Relaxed structures: Fm-3m Au(111) on Fm-3m Xe(111)

9 cells of Au(111) on 4 of Xe(111), with [01-1] along [10-1]; the film is strained by −0.8% and −0.8% in the plane and +1.1% along its normal. The learned potential PET-MAD placed the film on the substrate, for up to three pairs of terminations. DFT then relaxed up to 6 Å on each side of the interface, with the rest of the substrate held and the rest of the film rigid, and the same atoms of each slab alone.

The interface (Au45Xe24), relaxed in r2SCAN+rVV10:
69
Lattice="8.6563 0 0 -4.3282 7.4966 0 0 0 44.8" pbc="T T F"
Xe 2.156 1.24 6.689
Xe 6.484 1.24 6.689
Xe -0.009 4.989 6.689
Xe 4.32 4.989 6.689
Xe -0.012 2.498 10.302
Xe 4.316 2.498 10.302
Xe -2.176 6.246 10.302
Xe 2.152 6.246 10.302
Xe 0 0 13.912
Xe 4.328 0 13.912
Xe -2.164 3.748 13.912
Xe 2.164 3.748 13.912
Xe 2.164 1.249 17.446
Xe 6.492 1.249 17.446
Xe 0 4.998 17.446
Xe 4.328 4.998 17.446
Xe 0.012 2.514 21.093
Xe 4.341 2.511 21.096
Xe -2.149 6.263 21.114
Xe 2.18 6.263 21.081
Xe 0.024 0.029 24.747
Xe 2.192 3.776 24.745
Xe 4.349 0.016 24.751
Xe -2.14 3.767 24.751
Au -0.022 2.145 28.338
Au 2.863 2.143 28.338
Au 5.747 2.143 28.338
Au -1.465 4.645 28.338
Au 1.418 4.644 28.339
Au 4.305 4.643 28.337
Au -2.906 7.141 28.34
Au -0.024 7.14 28.339
Au 2.861 7.14 28.339
Au 0.009 0.46 30.761
Au 2.894 0.46 30.759
Au 5.779 0.46 30.759
Au -1.435 2.959 30.759
Au 1.451 2.959 30.76
Au 4.337 2.959 30.758
Au -2.877 5.457 30.759
Au 0.008 5.458 30.759
Au 2.894 5.458 30.759
Au 1.524 1.25 33.144
Au 4.409 1.25 33.144
Au 7.295 1.25 33.144
Au 0.081 3.749 33.144
Au 2.966 3.749 33.144
Au 5.852 3.749 33.144
Au -1.362 6.248 33.144
Au 1.524 6.248 33.144
Au 4.409 6.248 33.144
Au 0.085 2.081 35.544
Au 2.97 2.081 35.544
Au 5.856 2.081 35.544
Au -1.358 4.58 35.544
Au 1.528 4.58 35.544
Au 4.413 4.58 35.544
Au -2.801 7.079 35.544
Au 0.085 7.079 35.544
Au 2.97 7.079 35.544
Au 0.084 0.417 38.004
Au 2.97 0.417 38.004
Au 5.855 0.417 38.004
Au -1.358 2.916 38.004
Au 1.527 2.916 38.004
Au 4.412 2.916 38.004
Au -2.801 5.415 38.004
Au 0.084 5.415 38.004
Au 2.97 5.415 38.004

The strained slab of Fm-3m Au(111) alone (Au45), relaxed in r2SCAN+rVV10:
45
Lattice="8.6563 0 0 -4.3282 7.4966 0 0 0 23.04" pbc="T T F"
Au -0.051 2.151 6.726
Au 2.834 2.15 6.725
Au 5.72 2.151 6.726
Au -1.494 4.649 6.726
Au 1.391 4.649 6.726
Au 4.277 4.649 6.725
Au -2.937 7.148 6.725
Au -0.052 7.148 6.726
Au 2.834 7.148 6.726
Au -0.042 0.48 9.141
Au 2.844 0.481 9.141
Au 5.729 0.48 9.141
Au -1.485 2.979 9.141
Au 1.401 2.979 9.141
Au 4.286 2.98 9.141
Au -2.927 5.478 9.141
Au -0.042 5.478 9.141
Au 2.844 5.478 9.141
Au 1.44 1.294 11.523
Au 4.325 1.294 11.523
Au 7.211 1.294 11.523
Au -0.003 3.793 11.523
Au 2.883 3.793 11.523
Au 5.768 3.793 11.523
Au -1.445 6.291 11.523
Au 1.44 6.291 11.523
Au 4.325 6.291 11.523
Au 0.001 2.125 13.923
Au 2.887 2.125 13.923
Au 5.772 2.125 13.923
Au -1.442 4.623 13.923
Au 1.444 4.623 13.923
Au 4.329 4.623 13.923
Au -2.884 7.122 13.923
Au 0.001 7.122 13.923
Au 2.887 7.122 13.923
Au 0.001 0.461 16.383
Au 2.886 0.461 16.383
Au 5.771 0.461 16.383
Au -1.442 2.959 16.383
Au 1.443 2.959 16.383
Au 4.329 2.959 16.383
Au -2.885 5.458 16.383
Au 0.001 5.458 16.383
Au 2.886 5.458 16.383
